Relaxed surfaces of Na3CdBiO (Cmcm)

Miller indices refer to the conventional cell with roughly a = 4.6 Å, b = 24.2 Å, c = 4.7 Å. A slab's termination, or an adsorbate's site, needn't be the most stable one. Unless it was free, the lattice is the bulk crystal's, which may come from another functional.

A (130) slab (6 Bi, 6 Cd, 18 Na and 6 O atoms), relaxed in r2SCAN+rVV10:
36
Lattice="4.6571 0 0 0 13.9576 0 0 0 26.3361" pbc="T T F"
Na 3.493 11.069 7.614
Na 1.164 2.756 8.155
Cd 3.493 7.689 8.35
O 3.493 12.77 8.938
Na 1.164 13.211 8.859
Bi 3.493 4.843 8.983
Bi 1.164 9.299 8.999
Na 3.493 0.938 9.651
O 1.164 1.338 9.822
Cd 1.164 6.415 10.067
Na 3.493 11.396 10.638
Na 1.164 3.2 11.011
Na 3.493 8.591 11.513
Na 1.164 0.275 11.833
Cd 3.493 5.264 12.044
O 3.493 10.451 12.701
Na 1.164 10.782 12.739
Bi 1.164 6.878 13.1
Bi 3.493 2.512 13.236
Na 3.493 12.565 13.597
O 1.164 12.897 13.635
Cd 1.164 4.126 14.292
Na 3.493 9.115 14.503
Na 1.164 0.799 14.823
Na 3.493 6.19 15.325
Na 1.164 11.952 15.698
Cd 3.493 2.976 16.269
O 3.493 8.052 16.514
Na 1.164 8.452 16.685
Bi 3.493 0.091 17.337
Bi 1.164 4.547 17.353
O 1.164 10.578 17.398
Na 3.493 10.137 17.477
Cd 1.164 1.701 17.986
Na 3.493 6.634 18.181
Na 1.164 12.278 18.722

A (010) slab (2 Bi, 2 Cd, 6 Na and 2 O atoms), relaxed in r2SCAN+rVV10 with the first 2 atoms held:
12
Lattice="4.6099 0 0 0 4.6571 0 0 0 24.9794" pbc="T T F"
Bi 0 3.493 11.868
Na 2.305 1.164 12.455
Na 0 3.493 7.403
Bi 2.305 1.164 7.967
Cd 0 1.164 9.929
Cd 2.305 3.493 9.935
Na 0 1.164 14.43
O 2.305 1.164 14.67
Na 2.305 3.493 15.059
Na 2.305 1.164 16.947
O 2.305 3.493 17.362
Na 0 3.493 17.825

A (110) slab (6 Bi, 6 Cd, 18 Na and 6 O atoms), relaxed in r2SCAN+rVV10:
36
Lattice="4.6571 0 0 0 12.3415 0 0 0 27.8181" pbc="T T F"
Na 1.164 2.556 7.529
Bi 3.493 4.96 7.67
Cd 1.164 6.469 8.348
Na 3.493 9.174 8.752
Na 1.164 11.612 9.267
Na 3.493 1.104 9.468
O 1.164 1.558 9.499
O 3.493 11.193 9.56
Na 1.164 3.67 10.121
Cd 3.493 6.057 10.516
Bi 1.164 8.04 10.842
Na 3.493 10.428 11.604
Na 1.164 1.127 11.765
Bi 3.493 3.688 12.428
Cd 1.164 5.608 12.727
Na 3.493 8.01 13.336
Na 1.164 10.501 13.81
O 1.164 0.462 13.933
O 3.493 10.158 13.885
Na 3.493 0.118 14.008
Na 1.164 2.61 14.482
Cd 3.493 5.011 15.091
Bi 1.164 6.932 15.39
Na 3.493 9.493 16.053
Na 1.164 0.192 16.214
Bi 3.493 2.58 16.976
Cd 1.164 4.563 17.302
Na 3.493 6.95 17.697
O 3.493 9.062 18.319
O 1.164 11.768 18.258
Na 1.164 9.516 18.35
Na 3.493 11.349 18.551
Na 1.164 1.445 19.066
Cd 3.493 4.151 19.471
Bi 1.164 5.659 20.148
Na 3.493 8.064 20.289

A (001) slab (6 Bi, 6 Cd, 18 Na and 6 O atoms), relaxed in r2SCAN+rVV10:
36
Lattice="4.6099 0 0 -2.3049 12.1244 0 0 0 26.4627" pbc="T T F"
Na 2.305 1.258 7.169
Bi 0 7.982 7.285
O 0 1.182 7.463
Na 0 3.392 7.465
Cd 2.305 6.309 7.538
Na 2.305 11.047 7.6
Bi 2.305 4.116 9.591
Cd 0 6.134 9.696
Na 0 0.945 9.763
Na 2.305 8.571 9.816
Na 0 10.486 9.827
O 2.305 10.768 9.841
Na 2.305 1.577 12.036
Na 0 3.557 11.977
Cd 2.305 6.071 12.004
O 0 1.338 12.061
Na 2.305 11.146 12.109
Bi 0 7.972 12.159
Bi 2.305 4.153 14.303
Na 0 0.978 14.353
Na 0 10.548 14.427
O 2.305 10.786 14.402
Cd 0 6.053 14.459
Na 2.305 8.568 14.486
O 0 1.356 16.622
Na 2.305 1.638 16.636
Na 0 3.553 16.646
Na 2.305 11.179 16.699
Cd 2.305 5.99 16.767
Bi 0 8.008 16.872
Na 0 1.077 18.863
Cd 0 5.816 18.925
Na 2.305 8.732 18.997
O 2.305 10.942 18.999
Bi 2.305 4.142 19.178
Na 0 10.867 19.293

A (041) slab (6 Bi, 6 Cd, 18 Na and 6 O atoms), relaxed in r2SCAN+rVV10:
36
Lattice="4.6099 0 0 -2.3049 15.289 0 0 0 25.2445" pbc="T T F"
Na 2.305 13.991 7.597
Na 0 2.335 7.805
Cd 0 5.531 8.37
Bi 0 8.372 8.581
Na 0 11.773 8.622
O 2.305 12.227 8.807
O 0 0.448 8.939
Na 2.305 0.635 9.091
Bi 2.305 3.963 9.18
Cd 2.305 7.059 9.955
Na 2.305 10.385 10.01
Na 2.305 13.803 10.447
Na 0 1.559 11.114
Na 0 4.959 11.531
Cd 0 8.319 11.677
Bi 0 11.278 12.246
O 2.305 14.974 12.421
Na 2.305 3.37 12.576
Na 0 14.756 12.668
O 0 3.152 12.824
Bi 2.305 6.848 12.998
Cd 2.305 9.807 13.568
Na 2.305 13.167 13.714
Na 0 1.278 14.13
Na 0 4.324 14.797
Na 0 7.741 15.235
Cd 0 11.067 15.289
Bi 0 14.163 16.064
Na 2.305 2.202 16.154
O 0 2.389 16.305
O 0 5.899 16.437
Na 2.305 6.353 16.622
Bi 2.305 9.754 16.664
Cd 2.305 12.595 16.874
Na 0 0.502 17.439
Na 0 4.135 17.647
